Relaxed point defects in TiGeO4 (Cmmm)

Each is one defect in a periodic cell, named by the atoms that it adds and removes. Nearby atoms may have rearranged, and its site needn't be the most stable one. Unless it was free, the lattice is the bulk crystal's, which may come from another functional.

O in place of one Ti atom (Ge13O53Ti12, charge -1, atomic moments summing to 0.9 μB), loosely relaxed in r2SCAN:
78
Lattice="-6.3838 6.4199 2.8941 3.1919 3.21 8.6824 3.1919 9.6299 0" pbc="T T T"
Ge -0.004 3.176 1.427
O -1.257 6.416 1.447
O 1.288 6.46 1.449
O -1.942 3.217 1.46
Ge -0.068 9.629 1.455
O 1.763 9.637 1.606
Ti 3.254 9.647 2.699
O -3.246 14.124 2.809
O 0 1.996 2.903
O 0.003 4.43 2.89
O -3.173 5.197 2.88
Ti -0.007 6.417 2.872
O 3.184 7.635 2.913
O -3.15 7.659 2.89
O -0.081 8.394 2.916
Ti -3.179 9.604 2.938
O -0.043 10.874 2.908
O -3.197 11.705 2.899
Ti -0.005 12.851 2.884
Ge 0.029 3.205 4.344
Ge -3.198 6.411 4.33
O -1.278 6.379 4.349
O 1.268 6.418 4.344
Ge -0.001 9.632 4.338
O 1.894 9.622 4.345
O -4.454 9.658 4.347
O -1.92 9.666 4.344
O 1.269 12.848 4.35
O -1.321 12.882 4.33
O 1.934 3.19 4.351
Ge 3.168 6.417 4.372
Ge -3.219 12.807 4.419
O -1.833 16.039 4.419
Ti 3.178 9.606 5.67
O 0.071 4.404 5.831
Ti -0.004 6.424 5.783
O 3.19 7.627 5.812
O -3.142 7.65 5.784
O -0.008 8.4 5.782
Ti -3.234 9.604 5.843
O -0.002 10.862 5.781
O -3.206 11.596 5.826
O 3.192 11.612 5.796
Ti -0.027 12.849 5.774
O 0.029 14.807 5.792
O -1.278 6.401 7.234
O 1.261 6.437 7.226
O -1.87 9.637 7.226
Ge 0.037 9.629 7.223
O 1.93 9.637 7.208
O 4.481 9.634 7.215
O -1.305 12.814 7.24
O 1.233 12.85 7.219
O -1.9 16.05 7.223
Ge -0.007 16.047 7.209
Ge 3.187 6.386 7.285
O 5.15 12.556 7.317
Ge 3.073 12.806 7.252
O 5.9 12.333 8.477
Ti 3.208 9.606 8.608
O -0.009 14.797 8.642
O 3.177 5.248 8.694
Ti 0.009 6.423 8.668
O 3.19 7.698 8.695
O 0.076 8.389 8.651
O 0.085 10.87 8.657
O -3.225 11.598 8.709
O 3.135 11.611 8.693
Ti -0.055 12.808 8.695
O 3.195 14.049 8.66
O 0.022 17.26 8.651
Ti -2.998 9.643 8.761
O -1.756 9.65 9.963
Ge -0.014 16.006 10.044
Ge 0.059 9.625 10.116
O -1.272 12.86 10.136
O 1.25 12.886 10.127
O 1.891 16.056 10.12

O in place of one Ti atom (Ge13O53Ti12, charge -3, atomic moments summing to 0.9 μB), loosely relaxed in r2SCAN:
78
Lattice="-6.3838 6.4199 2.8941 3.1919 3.21 8.6824 3.1919 9.6299 0" pbc="T T T"
Ge 0.034 3.189 1.429
O -1.905 3.218 1.464
O -1.245 6.439 1.453
O 1.285 6.439 1.453
Ge 0.01 9.639 1.461
O 1.818 9.64 1.493
Ti 3.194 9.631 2.615
O 0.015 2 2.899
O 0.011 4.443 2.893
O -3.133 5.183 2.908
Ti 0.017 6.432 2.869
O -3.128 7.647 2.916
O 3.202 7.632 2.904
O -0.029 8.399 2.927
O -0.039 10.87 2.926
O -3.174 11.535 2.922
Ti 0.025 12.848 2.902
O -3.06 13.943 2.925
Ti -3.158 9.604 2.996
Ge 0.027 3.207 4.341
O -1.271 6.429 4.346
O 1.908 9.643 4.348
O 1.922 3.221 4.387
O -5 6.42 4.41
Ge -3.197 6.423 4.359
O 1.285 6.418 4.357
Ge 3.197 6.427 4.357
O -4.433 9.637 4.395
O -1.889 9.625 4.396
Ge 0.022 9.642 4.356
Ge -3.189 12.834 4.351
O -1.253 12.811 4.369
O 1.291 12.825 4.357
Ti 3.21 9.628 5.661
O -0.079 4.466 5.77
Ti -0.008 6.443 5.781
O -3.129 7.654 5.829
O 3.198 7.651 5.808
O 0.018 8.41 5.805
O 0.008 10.863 5.811
O -3.181 11.61 5.811
O 3.216 11.653 5.827
Ti -0.035 12.853 5.792
O 0.058 14.814 5.82
Ti -3.193 9.618 5.932
O 1.746 3.656 7.223
O -1.256 6.424 7.247
O 1.281 6.419 7.223
Ge 0.034 9.641 7.25
O 1.938 9.65 7.219
O 4.502 9.609 7.227
O 1.215 12.851 7.244
Ge 3.017 12.896 7.247
O -1.876 16.054 7.245
Ge 3.208 6.408 7.284
O -1.868 9.635 7.293
O -1.277 12.851 7.255
Ge 0.007 16.047 7.257
O 5.387 12.043 7.49
Ti 3.234 9.646 8.601
O 3.219 5.277 8.696
Ti 0.033 6.427 8.686
O 3.201 7.725 8.696
O 0.083 8.403 8.68
O 0.083 10.874 8.681
O -3.149 11.642 8.697
O 3.147 11.656 8.659
O 3.086 14.102 8.706
O 0.033 14.807 8.708
O 0.084 17.236 8.688
Ti -0.024 12.831 8.761
Ti -3.057 9.621 8.919
O -1.746 9.681 10.049
O 1.958 16.031 10.133
Ge 0.07 9.635 10.151
O 1.287 12.828 10.154
O -1.255 12.856 10.156
Ge 0.042 16.023 10.172

O in place of one Ti atom (Ge13O53Ti12, charge +1, atomic moments summing to 0.9 μB), loosely relaxed in r2SCAN:
78
Lattice="-6.3838 6.4199 2.8941 3.1919 3.21 8.6824 3.1919 9.6299 0" pbc="T T T"
O 1.975 9.919 1.347
O -1.254 6.419 1.438
O 1.307 6.386 1.408
Ge -0.135 9.665 1.419
O -1.908 3.202 1.454
Ge -0.002 3.255 1.532
O 0.093 8.435 2.826
Ti 3.379 9.594 2.814
O 0.02 1.99 2.914
O -0.005 4.465 2.927
O -3.123 5.179 2.893
Ti 0.026 6.447 2.865
O -3.173 7.627 2.895
O 3.156 7.633 2.862
O -0.012 10.854 2.869
O -3.174 11.568 2.885
Ti 0.013 12.857 2.901
O -3.249 14.047 2.885
Ti -3.207 9.583 2.973
O 1.913 3.205 4.334
Ge -3.126 6.404 4.34
O 1.29 6.412 4.333
O -1.24 6.466 4.312
O -1.895 9.598 4.325
Ge 0.024 9.632 4.32
O 1.929 9.638 4.326
Ge -3.173 12.776 4.345
O 1.28 12.812 4.333
O -1.289 12.864 4.329
Ge 0.027 3.205 4.355
O -4.492 9.604 4.356
O -1.757 15.991 4.498
O 3.186 7.662 5.746
Ti 3.146 9.658 5.717
O -0.072 4.448 5.768
Ti 0.018 6.414 5.779
O -3.123 7.636 5.806
O 0.033 8.396 5.769
O 0 10.849 5.773
O -3.179 11.59 5.789
O 3.156 11.604 5.782
Ti 0.015 12.833 5.791
O 0.108 14.798 5.805
Ti -3.184 9.591 5.9
O 4.965 12.822 7.075
O -1.248 6.434 7.239
O 1.3 6.378 7.232
Ge 3.182 6.468 7.157
O -1.885 9.612 7.248
Ge 0.001 9.62 7.219
O 1.926 9.62 7.233
O 4.488 9.608 7.247
Ge -3.199 12.828 7.214
O -1.297 12.844 7.212
O 1.256 12.797 7.248
Ge 3.138 12.847 7.228
O -1.872 16.033 7.243
Ge 0.035 16.033 7.236
Ti 3.211 9.652 8.642
Ti 0.003 6.446 8.69
O 3.19 7.554 8.681
O 0.07 8.385 8.66
O 0.032 10.844 8.663
O -3.186 11.616 8.68
O 3.207 11.623 8.698
Ti -0.066 12.796 8.701
O 3.141 14.074 8.672
O 0.017 14.783 8.666
O 0.01 17.236 8.683
O 3.115 5.12 8.78
O 2.718 3.751 8.888
Ti -3.135 9.593 8.872
O -1.82 9.593 10.053
Ge 0.012 9.616 10.128
O -1.325 12.787 10.143
O 1.219 12.812 10.123
Ge 0.001 15.986 10.102
O 1.905 16.069 10.138

O in place of one Ge atom (Ge12O53Ti13, charge -2), loosely relaxed in r2SCAN:
78
Lattice="-6.3838 6.4199 2.8941 3.1919 3.21 8.6824 3.1919 9.6299 0" pbc="T T T"
Ti 3.18 9.63 0.051
O -1.26 6.414 1.409
O 1.313 6.426 1.427
Ge -0.023 9.596 1.446
O -1.914 3.238 1.471
Ge 0.001 3.204 1.461
O 1.831 9.629 1.457
O -3.17 5.284 2.793
O -3.18 7.549 2.796
O -0.014 1.994 2.914
O 0.017 4.437 2.889
Ti 0.013 6.416 2.934
O 3.212 7.649 2.919
O -0.006 8.405 2.908
Ti 3.197 9.621 2.89
Ti -3.198 9.711 2.942
O -0.027 10.853 2.901
O -3.172 11.617 2.898
Ti -0.002 12.754 2.912
O -3.195 14.06 2.906
O -3.198 6.417 3.724
O -4.473 9.609 4.331
O -1.916 9.608 4.325
O -1.273 12.874 4.324
O 1.278 12.866 4.326
Ge -0.001 3.219 4.351
O 1.89 3.26 4.369
O -1.073 6.406 4.352
O 1.351 6.417 4.355
Ge -0.006 9.623 4.364
O 1.878 9.619 4.374
Ge -3.184 12.845 4.377
O -2.125 16.06 4.36
O -0.023 4.432 5.807
Ti -0.006 6.414 5.767
O 3.217 7.636 5.809
O -0.015 8.397 5.8
Ti -3.19 9.491 5.832
Ti 3.174 9.614 5.785
O -0.014 10.868 5.771
O -3.164 11.611 5.782
O 3.172 11.61 5.784
Ti 0.006 12.992 5.798
O -3.191 7.731 5.96
O -0.002 14.74 5.976
O 1.915 9.621 7.24
O 4.48 9.63 7.235
Ge -0.007 9.663 7.185
Ge -3.17 12.806 7.239
Ge 3.187 12.825 7.235
O 5.07 12.839 7.228
Ge -0.006 16.062 7.219
O -1.264 6.413 7.274
O 1.31 6.413 7.279
Ge 3.202 6.415 7.252
O -1.911 9.679 7.271
O -1.279 12.806 7.286
O 1.29 12.801 7.277
O -1.931 16.054 7.269
O 0.001 8.395 8.618
O 0.015 10.873 8.64
O 3.178 5.192 8.701
Ti 0.011 6.392 8.655
O 3.218 7.642 8.695
Ti -3.207 9.639 8.708
Ti 3.215 9.622 8.697
O -3.186 11.613 8.716
O 3.185 11.6 8.676
Ti 0.003 12.88 8.676
O 3.161 14.059 8.697
O 0.014 14.83 8.727
O -0.002 17.28 8.702
Ge 0.003 9.625 9.973
O -1.921 9.627 10.109
Ge 0.003 16.081 10.133
O -1.265 12.804 10.158
O 1.273 12.803 10.16
O 1.924 16.084 10.154

O in place of one Ge atom (Ge12O53Ti13, charge -4), loosely relaxed in r2SCAN:
78
Lattice="-6.3838 6.4199 2.8941 3.1919 3.21 8.6824 3.1919 9.6299 0" pbc="T T T"
O -1.879 3.176 1.416
Ge 0.013 3.209 1.447
O -1.238 6.42 1.404
O 1.296 6.397 1.439
O 1.944 9.636 1.449
Ge 0.037 9.663 1.457
O -3.141 5.102 2.689
O -3.123 7.745 2.685
O -0.035 2.023 2.937
O -0.002 4.447 2.889
Ti -6.281 6.405 2.923
Ti -0.058 6.433 2.945
O 3.14 7.597 2.92
O 0.015 8.413 2.888
Ti -3.168 9.496 2.882
Ti 3.292 9.621 2.853
O 0.029 10.868 2.888
O -3.179 11.587 2.888
Ti 0.009 12.981 2.9
O -3.243 14.018 2.865
O -1.187 6.428 4.342
O -5.072 7.122 4.324
O -4.472 9.62 4.341
O -1.893 9.63 4.341
O 1.94 9.624 4.316
Ge 0.019 9.673 4.33
Ge -3.19 12.782 4.342
O -1.278 12.836 4.344
Ge -0.01 3.232 4.354
O 1.899 3.256 4.387
O 1.295 6.391 4.353
O 1.288 12.86 4.356
O -1.897 15.318 4.352
O -0.004 4.435 5.814
Ti -0.056 6.44 5.759
O 3.19 7.645 5.769
O 0.007 8.418 5.776
Ti -3.167 9.5 5.782
Ti 3.172 9.618 5.773
O 0.03 10.861 5.781
O -3.184 11.581 5.791
O 3.214 11.613 5.796
Ti 0.011 12.978 5.803
O -3.146 7.749 6.001
O 0.047 14.729 5.995
Ge 3.188 6.436 7.226
O 1.295 6.455 7.22
O 1.934 9.633 7.224
O 4.471 9.603 7.205
Ge 0.01 9.66 7.217
Ge -3.198 12.793 7.224
Ge 3.223 12.833 7.248
O -1.899 16.054 7.235
Ge 0.032 16.052 7.233
O -1.249 6.421 7.269
O -1.893 9.686 7.284
O -1.287 12.791 7.266
O 1.319 12.783 7.274
O 5.134 12.834 7.261
O 3.155 5.231 8.644
O 0.024 8.413 8.644
Ti 0.047 6.436 8.682
O 3.209 7.661 8.681
Ti -3.202 9.619 8.68
Ti 3.255 9.632 8.701
O 0.032 10.855 8.667
O -3.195 11.612 8.701
O 3.24 11.614 8.697
Ti 0.015 12.836 8.683
O 3.237 14.066 8.67
O 0.003 14.821 8.691
O 0.009 17.271 8.719
O -1.89 9.63 10.134
Ge 0.038 9.632 10.13
O -1.286 12.877 10.101
O 1.322 12.896 10.087
Ge 0.018 16.008 10.139
O 1.928 16.009 10.094

O in place of one Ge atom (Ge12O53Ti13, charge -6), loosely relaxed in r2SCAN:
78
Lattice="-6.3838 6.4199 2.8941 3.1919 3.21 8.6824 3.1919 9.6299 0" pbc="T T T"
O -1.857 3.085 1.393
Ge 0.016 3.191 1.444
O -1.272 6.427 1.404
O 1.297 6.422 1.442
O 1.908 9.637 1.45
Ge 0.011 9.661 1.454
O -3.157 5.002 2.521
O -3.195 7.825 2.538
Ti 3.272 9.621 2.818
O 0.035 1.984 2.914
O -0.034 4.435 2.877
Ti -6.302 6.421 2.923
O 3.201 7.643 2.898
O -0.008 8.405 2.891
Ti -3.191 9.526 2.875
O 0.016 10.857 2.897
O -3.201 11.61 2.906
Ti 0.007 12.932 2.877
O -3.175 14.064 2.904
Ti -0.08 6.426 2.97
Ge -0.015 3.228 4.348
O -5.073 6.418 4.342
O -3.191 6.42 4.339
O -1.308 6.422 4.344
O 1.284 6.412 4.34
O -4.489 9.628 4.341
O -1.906 9.621 4.344
O 1.896 9.627 4.348
Ge -0.012 9.654 4.336
Ge -3.179 12.813 4.348
O -1.285 12.846 4.34
O 1.298 12.84 4.343
O 1.859 3.331 4.397
O -0.048 4.439 5.811
Ti -0.08 6.418 5.764
O 3.158 7.655 5.767
O -0.015 8.405 5.781
Ti -3.198 9.536 5.807
Ti 3.155 9.624 5.752
O 0.009 10.857 5.778
O -3.207 11.612 5.788
O 3.203 11.608 5.783
Ti 0.002 12.942 5.808
O 0.003 14.646 6.144
O -3.226 7.834 6.162
O 1.3 6.423 7.229
Ge 3.183 6.437 7.227
O 1.922 9.634 7.234
O 4.462 9.625 7.239
Ge -0.005 9.656 7.207
Ge -3.202 12.807 7.23
Ge 3.201 12.822 7.244
O 5.085 12.835 7.245
O -1.3 6.426 7.273
O -1.895 9.725 7.286
O -1.323 12.746 7.28
O 1.323 12.737 7.283
O -1.92 16.043 7.28
Ge -0.009 16.05 7.272
O 0.017 8.401 8.606
O 0.027 10.855 8.644
O 3.242 5.191 8.662
Ti 0.021 6.422 8.669
O 3.181 7.65 8.69
Ti -3.213 9.628 8.699
Ti 3.23 9.634 8.719
O -3.218 11.619 8.712
O 3.226 11.604 8.705
Ti -0.001 12.837 8.683
O 3.219 14.059 8.655
O -0.028 14.822 8.722
O -0.017 17.277 8.76
O -1.891 9.622 10.094
Ge 0.009 9.627 10.096
O -1.323 12.942 10.083
O 1.324 12.934 10.085
O 1.895 15.951 10.08
Ge 0.005 16.021 10.159

O in place of one Ge atom (Ge12O53Ti13, charge -1, atomic moments summing to 0.9 μB), loosely relaxed in r2SCAN:
78
Lattice="-6.3838 6.4199 2.8941 3.1919 3.21 8.6824 3.1919 9.6299 0" pbc="T T T"
Ti 3.171 9.642 0.042
O -1.291 6.406 1.435
O 1.303 6.428 1.428
Ge -0.019 9.561 1.436
Ge -0.001 3.205 1.464
O -1.922 3.25 1.487
O 1.842 9.63 1.461
O -3.19 5.333 2.833
O -3.183 7.506 2.835
O -0.007 1.993 2.912
O 0.02 4.434 2.892
Ti 0.026 6.401 2.933
O 3.211 7.665 2.932
O 0 8.385 2.903
Ti 3.211 9.631 2.884
Ti -3.198 9.813 2.939
O -0.027 10.815 2.895
O -3.169 11.659 2.903
Ti -0.001 12.657 2.925
O -3.198 14.076 2.914
O -3.193 6.422 3.68
O -1.108 6.399 4.346
O -4.472 9.614 4.321
O -1.915 9.598 4.312
O -1.274 12.88 4.316
O 1.279 12.867 4.316
Ge 0.001 3.214 4.352
O 1.898 3.26 4.377
O 1.341 6.41 4.363
Ge -0.002 9.589 4.364
O 1.887 9.613 4.365
Ge -3.186 12.877 4.398
O -2.085 16.059 4.352
O -0.013 10.856 5.748
O -0.027 4.424 5.808
Ti -0.018 6.398 5.766
O 3.217 7.635 5.812
O -0.019 8.38 5.795
Ti -3.187 9.489 5.812
Ti 3.17 9.614 5.781
O -3.166 11.623 5.782
O 3.172 11.608 5.785
Ti 0.006 12.997 5.797
O -3.188 7.735 5.969
O 0 14.743 5.984
O 1.912 9.617 7.239
O 4.478 9.632 7.246
Ge -0.009 9.665 7.158
Ge -3.171 12.807 7.242
Ge 3.188 12.82 7.237
O 5.077 12.842 7.234
Ge -0.003 16.065 7.23
O -1.265 6.402 7.274
O 1.3 6.403 7.274
Ge 3.197 6.417 7.253
O -1.913 9.681 7.267
O -1.273 12.815 7.287
O 1.287 12.808 7.278
O -1.926 16.057 7.269
O -0.004 8.387 8.592
O 0.015 10.879 8.615
O 3.174 5.198 8.704
Ti 0.014 6.379 8.662
O 3.207 7.642 8.698
Ti 3.21 9.612 8.684
Ti -3.207 9.652 8.691
O -3.181 11.615 8.719
O 3.181 11.587 8.672
Ti 0.004 12.891 8.68
O 3.159 14.05 8.708
O 0.017 14.838 8.744
O 0.004 17.294 8.701
Ge 0.001 9.625 9.906
O -1.895 9.637 10.131
Ge 0.005 16.118 10.131
O -1.26 12.795 10.178
O 1.267 12.785 10.177
O 1.931 16.105 10.173

Ti in place of one O atom (Ge13O51Ti14, charge +2), loosely relaxed in r2SCAN:
78
Lattice="-6.3838 6.4199 2.8941 3.1919 3.21 8.6824 3.1919 9.6299 0" pbc="T T T"
O -2.172 3.188 1.307
O 1.987 9.946 1.292
Ge 0.222 3.18 1.488
O -1.274 6.45 1.457
O 1.287 6.385 1.47
Ge 0.013 9.601 1.451
O 0.009 4.396 2.892
O -3.185 5.193 2.876
Ti 0.023 6.4 2.903
O -3.17 7.656 2.908
O 3.166 7.658 2.85
O 0.105 8.403 2.878
Ti -3.049 9.619 2.889
Ti 3.195 9.687 2.922
O 0.028 10.848 2.883
O -3.218 11.571 2.903
Ti 0.027 12.826 2.904
O -3.299 13.964 2.91
Ti -3 15.712 2.889
O 0.074 1.953 3.035
O -5.088 6.432 4.322
Ge -3.148 6.41 4.333
O -1.266 6.421 4.334
O 1.288 6.401 4.34
O -4.343 9.637 4.329
Ge 0.037 9.627 4.338
O 1.926 9.637 4.338
O -1.299 12.829 4.323
O 1.285 12.838 4.345
Ge 0.011 3.217 4.387
O 1.951 3.214 4.36
O -1.84 9.595 4.357
Ge -3.195 12.744 4.377
O 0.022 4.437 5.808
Ti 0.029 6.438 5.778
O -3.254 7.646 5.765
O 3.174 7.616 5.806
O 0.053 8.405 5.799
Ti -3.141 9.597 5.8
Ti 3.144 9.618 5.825
O 0.002 10.869 5.771
O -3.164 11.585 5.804
O 3.276 11.616 5.83
Ti -0.024 12.857 5.761
O -0.042 14.821 5.759
O -1.423 6.458 7.093
Ge 3.416 6.396 7.205
O -1.883 9.597 7.249
O 4.45 9.599 7.204
Ge 0.013 9.679 7.21
O 1.901 9.665 7.25
O 1.293 12.817 7.206
Ge 3.164 12.821 7.237
Ge -3.182 12.872 7.197
O -1.263 12.877 7.224
O -1.946 16.008 7.248
Ge -0.102 16.056 7.206
O 1.996 3.526 7.39
O 1.023 6.405 7.378
Ti -3.185 9.716 8.65
O -3.107 11.597 8.55
Ti 0.04 12.822 8.633
O 0.029 14.805 8.642
Ti 1.767 5.233 8.678
Ti -0.545 6.674 8.682
O 3.249 7.721 8.687
O -0.048 8.46 8.691
Ti 3.191 9.565 8.715
O 0.004 10.866 8.679
O 3.304 11.644 8.679
O 3.106 14.105 8.677
O 0.041 17.263 8.711
O -1.879 9.661 10.148
Ge 0.042 9.678 10.149
O 1.34 12.81 10.102
O -1.15 12.854 10.131
Ge -0.103 15.945 10.103
O 1.76 16.062 10.269

Ti in place of one O atom (Ge13O51Ti14, charge +4), loosely relaxed in r2SCAN:
78
Lattice="-6.3838 6.4199 2.8941 3.1919 3.21 8.6824 3.1919 9.6299 0" pbc="T T T"
Ge 0.036 3.012 1.406
O -1.957 3.211 1.428
O 1.248 6.41 1.419
O -1.315 6.358 1.473
Ge 0.036 9.617 1.484
O 1.933 9.648 1.458
O 0.033 4.365 2.828
O -3.379 11.551 2.771
O -3.244 5.134 2.935
Ti 0.089 6.339 2.938
O -3.156 7.566 2.911
O 3.196 7.619 2.894
O -0.002 8.362 2.899
Ti -3.028 9.435 2.949
Ti 3.221 9.613 2.921
O 0.011 10.825 2.92
Ti 0.097 12.782 2.929
O -3.215 14.017 2.937
O -0.011 1.929 2.988
Ti -3.184 15.867 2.966
Ge -0.007 3.243 4.336
O -1.302 6.347 4.32
O -5.118 6.473 4.337
O -4.411 9.569 4.296
O 1.881 9.593 4.35
O -1.339 12.739 4.32
O 1.905 3.164 4.388
Ge -3.204 6.35 4.374
O 1.269 6.435 4.393
O -1.897 9.606 4.389
Ge -0.017 9.587 4.35
Ge -3.246 12.744 4.377
O 1.273 12.827 4.4
O -0.006 4.459 5.782
Ti -0.165 6.423 5.793
O -3.216 7.609 5.798
O -0.033 8.359 5.805
Ti -3.288 9.597 5.794
Ti 3.019 9.828 5.763
O -0.002 10.817 5.804
O -3.248 11.575 5.809
Ti -0.113 12.789 5.769
O -0.097 14.776 5.816
O 3.29 7.62 5.888
O 3.255 11.68 5.857
Ge -0.044 9.574 7.229
O 1.87 9.639 7.248
O 4.455 9.697 7.23
O 1.301 12.829 7.227
Ge -3.173 12.859 7.238
Ge -0.095 16.024 7.233
Ti 2.864 5.895 7.343
O -1.398 6.328 7.284
O 1.154 6.378 7.26
O -1.929 9.606 7.253
O -1.263 12.782 7.287
Ge 3.215 12.953 7.264
O -1.964 16.037 7.306
O 2.006 3.624 7.358
O 3.321 7.667 8.474
Ti -3.148 9.603 8.65
O -3.211 11.56 8.567
Ti 0.146 12.631 8.621
Ti -0.097 6.412 8.748
O -0.057 8.362 8.687
O 0.013 10.77 8.707
O 3.262 11.645 8.657
O 3.148 14.077 8.741
O -0.013 17.26 8.703
Ti 3.037 9.74 8.769
O -0.219 14.739 8.848
O 1.314 12.781 10.121
Ge -1.757 14.318 10.066
Ge 0.128 16.134 10.142
Ge -0.034 9.525 10.164
O -1.928 9.663 10.183
O -1.282 12.599 10.172
O 1.908 16.017 10.192

Ti in place of one O atom (Ge13O51Ti14, charge +6), loosely relaxed in r2SCAN:
78
Lattice="-6.3838 6.4199 2.8941 3.1919 3.21 8.6824 3.1919 9.6299 0" pbc="T T T"
Ge -0.017 3.274 1.406
O -1.299 6.391 1.439
O 1.31 6.538 1.419
Ge -0.031 9.633 1.401
O 1.933 9.577 1.358
O -1.912 3.295 1.46
O -0.034 2.04 2.849
Ti 0.005 6.441 2.83
O -0.05 8.408 2.845
O -3.241 11.653 2.837
Ti -0.081 12.835 2.837
O 0.059 4.478 2.851
O -3.241 7.645 2.905
Ti -3.249 9.695 2.864
O 0.144 10.832 2.872
O -3.115 14.122 2.854
O -3.323 5.222 2.952
Ti 2.705 9.872 2.978
O 1.924 3.227 4.311
Ge 0.027 3.306 4.306
Ge -2.95 6.448 4.286
O -1.185 6.369 4.34
O 1.315 6.508 4.282
O -4.49 9.637 4.307
Ge -0.125 9.573 4.312
O -1.961 9.692 4.289
O 4.275 9.885 4.253
O -1.264 12.779 4.337
Ge -3.167 12.906 4.268
O 1.297 12.911 4.273
Ge 3.064 6.15 4.362
O 1.774 9.565 4.457
O 3.386 7.672 5.593
O -3.186 7.657 5.7
Ti -3.254 9.676 5.71
O -3.244 11.664 5.7
Ti 0.142 12.619 5.663
O -3.005 14.258 5.719
O 0.057 4.479 5.767
Ti 0.14 6.438 5.78
O -0.091 8.374 5.77
O 0.004 10.795 5.776
O 3.095 11.689 5.753
O -0.173 14.885 5.794
Ti 3.105 9.819 5.896
Ti -1.657 14.538 7.041
O 5.064 12.788 7.141
O -1.153 6.383 7.2
Ge 3.272 6.435 7.246
O 1.381 6.517 7.207
Ge -2.888 6.635 7.194
Ge -0.019 9.552 7.228
O 1.878 9.588 7.241
O -1.924 9.654 7.168
O 4.457 9.712 7.189
O -1.304 12.686 7.163
O 1.253 12.919 7.187
Ge 3.148 12.903 7.211
Ti 3.025 3.236 8.479
O -0.186 14.876 8.456
O 3.259 7.68 8.64
Ti -3.12 9.621 8.59
O 3.119 11.639 8.634
O 3.205 5.19 8.695
Ti 0.104 6.424 8.687
O -0.064 8.391 8.695
Ti 3.199 9.661 8.711
O 0.011 10.817 8.663
O -3.222 11.584 8.74
Ti 0.11 12.676 8.69
O 3.26 14.086 8.659
O 0.058 17.302 8.657
O -1.25 12.841 10.045
Ge -0.044 9.61 10.139
O -1.949 9.674 10.115
O 1.272 12.915 10.106
O 1.892 15.97 10.061
Ge -0.025 16.072 10.092

Ti in place of one O atom (Ge13O51Ti14, charge +3, atomic moments summing to 0.9 μB), loosely relaxed in r2SCAN:
78
Lattice="-6.3838 6.4199 2.8941 3.1919 3.21 8.6824 3.1919 9.6299 0" pbc="T T T"
O -2.106 3.142 1.313
O 1.974 9.92 1.288
O -1.264 6.453 1.448
Ge 0.218 3.239 1.478
O 1.286 6.378 1.457
Ge -0.008 9.595 1.46
O 3.165 7.658 2.85
O -0.001 4.421 2.885
O -3.17 5.187 2.874
Ti 0.025 6.418 2.896
O -3.161 7.648 2.916
O 0.099 8.402 2.883
Ti -3.056 9.612 2.897
Ti 3.197 9.674 2.914
O 0.016 10.844 2.882
O -3.209 11.565 2.902
Ti 0.032 12.82 2.921
O -3.287 13.954 2.909
Ti -2.985 15.703 2.889
O 0.053 1.986 2.959
O -5.082 6.425 4.325
Ge -3.143 6.405 4.338
O -1.256 6.421 4.343
O 1.291 6.405 4.341
O -4.357 9.631 4.331
Ge 0.036 9.63 4.345
O 1.926 9.653 4.327
O -1.292 12.827 4.316
O 1.285 12.833 4.346
Ge 0.01 3.222 4.363
O 1.945 3.221 4.362
O -1.845 9.593 4.365
Ge -3.193 12.738 4.379
O 0.012 4.435 5.8
Ti 0.031 6.435 5.763
O -3.235 7.646 5.771
O 3.171 7.645 5.793
O 0.06 8.404 5.81
Ti -3.138 9.59 5.803
Ti 3.145 9.639 5.813
O 0 10.87 5.773
O -3.167 11.584 5.815
O 3.269 11.619 5.809
Ti -0.03 12.857 5.77
O -0.033 14.82 5.768
O -1.396 6.457 7.113
Ge 3.407 6.476 7.203
O 4.449 9.597 7.207
Ge 0.015 9.686 7.213
O 1.279 12.806 7.21
Ge 3.142 12.816 7.219
Ge -3.185 12.867 7.205
O -1.274 12.867 7.231
O -1.946 16.039 7.231
Ge -0.092 16.056 7.21
O -1.89 9.618 7.269
O 1.909 9.672 7.25
O 1.984 3.5 7.392
O 1.096 6.359 7.368
O -3.141 11.632 8.629
Ti 0.028 12.819 8.641
O 0.014 14.804 8.642
Ti 1.717 5.152 8.677
Ti -0.512 6.689 8.686
O 3.232 7.699 8.681
O -0.021 8.46 8.689
Ti 3.195 9.626 8.706
Ti -3.191 9.707 8.657
O 0.005 10.866 8.684
O 3.292 11.642 8.673
O 3.076 14.087 8.675
O 0.042 17.265 8.715
O -1.876 9.654 10.143
O -1.171 12.837 10.147
O 1.325 12.8 10.104
Ge -0.094 15.942 10.105
Ge 0.046 9.68 10.154
O 1.784 16.059 10.252
